Relaxed point defects in ScFeB4 (Pbam)

Each is one defect in a periodic cell, named by the atoms that it adds and removes. Nearby atoms may have rearranged, and its site needn't be the most stable one. Unless it was free, the lattice is the bulk crystal's, which may come from another functional.

One interstitial Cl atom (B64ClFe16Sc16, net moment 2.5 μB), relaxed in r2SCAN with the lattice free:
97
Lattice="-5.757 0.0361 -6.5164 -5.7617 11.1911 -0.058 23.0663 -22.3722 0.0904" pbc="T T T"
Fe 7.888 -12.121 -6.468
Fe 9.454 -10.143 -6.465
Sc 6.546 -9.504 -6.461
Fe 6.531 -6.531 -6.474
Fe -3.645 -0.962 -6.512
Fe -2.08 1.02 -6.505
Sc -5.031 1.692 -6.489
Sc 15.187 -18.424 -6.42
Sc 3.943 -7.538 -6.377
Fe -5.146 4.455 -6.305
B -7.39 7.7 -4.966
B -8.49 9.069 -4.97
B 12.765 -13.217 -4.857
B 6.43 -5.025 -4.874
B 4.088 -3.508 -4.909
B 0.172 -3.399 -4.918
B 3.034 -2.114 -4.877
B 1.244 -2.027 -4.884
B -2.209 -0.513 -4.886
B 0.805 -0.327 -4.889
B -0.76 0.354 -4.877
B -3.521 0.545 -4.873
B -6.432 5.082 -4.856
B -5.095 6.137 -4.89
B 13.646 -17.099 -4.817
B 15.218 -16.383 -4.85
B 11.661 -14.588 -4.837
B 9.319 -11.693 -4.833
B 12.332 -11.505 -4.842
B 10.763 -10.819 -4.832
B 8.011 -10.631 -4.835
B 10.311 -9.115 -4.795
B 8.53 -9.01 -4.849
B 5.686 -7.749 -4.783
B 7.461 -7.635 -4.842
B 5.121 -6.109 -4.823
B -1.179 2.052 -4.829
B -2.987 2.156 -4.819
B -5.925 3.407 -4.772
B -4.103 3.483 -4.771
B 3.664 -5.24 -4.727
B -3.676 5.218 -4.628
Fe 16.622 -15.698 -3.276
Sc 13.692 -14.931 -3.285
Fe 4.992 -4.542 -3.267
Sc -0.72 -1.656 -3.256
Fe 2.12 -0.969 -3.251
Sc 0.742 1.632 -3.263
Sc 10.786 -12.843 -3.22
Fe 13.656 -12.144 -3.226
Fe 9.43 -10.197 -3.204
Sc 12.29 -9.522 -3.198
Sc 9.414 -7.31 -3.219
Fe 6.552 -6.607 -3.197
Sc 2.157 -3.875 -3.243
Fe -2.088 0.996 -3.229
Sc -2.103 3.914 -3.226
Fe -5.012 4.59 -3.207
B 7.938 -5.698 -2.109
B 15.29 -16.304 -1.948
B 6.407 -4.951 -1.857
B 7.333 -7.809 -1.679
B 5.884 -3.367 -1.661
B 16.628 -17.301 -1.58
B 17.974 -16.239 -1.58
B 15.667 -14.654 -1.617
B 17.466 -14.596 -1.614
B 14.573 -13.293 -1.615
B 12.76 -13.209 -1.605
B 15.09 -11.689 -1.588
B 12.329 -11.516 -1.582
B 10.758 -10.841 -1.577
B 13.777 -10.638 -1.58
B 10.332 -9.14 -1.593
B 8.527 -9.032 -1.577
B 11.42 -7.753 -1.589
B 5.166 -6.089 -1.584
B 4.11 -3.507 -1.622
B 1.237 -2.053 -1.625
B 3.024 -2.146 -1.611
B 3.549 -0.529 -1.624
B 0.792 -0.339 -1.616
B -0.77 0.361 -1.612
B 2.239 0.534 -1.61
B -1.232 2.077 -1.614
B -0.137 3.437 -1.598
B -3.645 5.247 -1.614
B -2.069 5.954 -1.64
B 20.049 -20.21 -1.515
B 18.971 -18.842 -1.517
Cl 8.127 -5.976 -0.348
Fe 16.546 -15.789 0.028
Sc 16.565 -12.837 0.037
Fe 5.062 -4.6 -0.012
Sc 7.847 -3.649 -0.031
Sc 5.039 -1.669 -0.01
Sc -3.61 7.268 -0.046
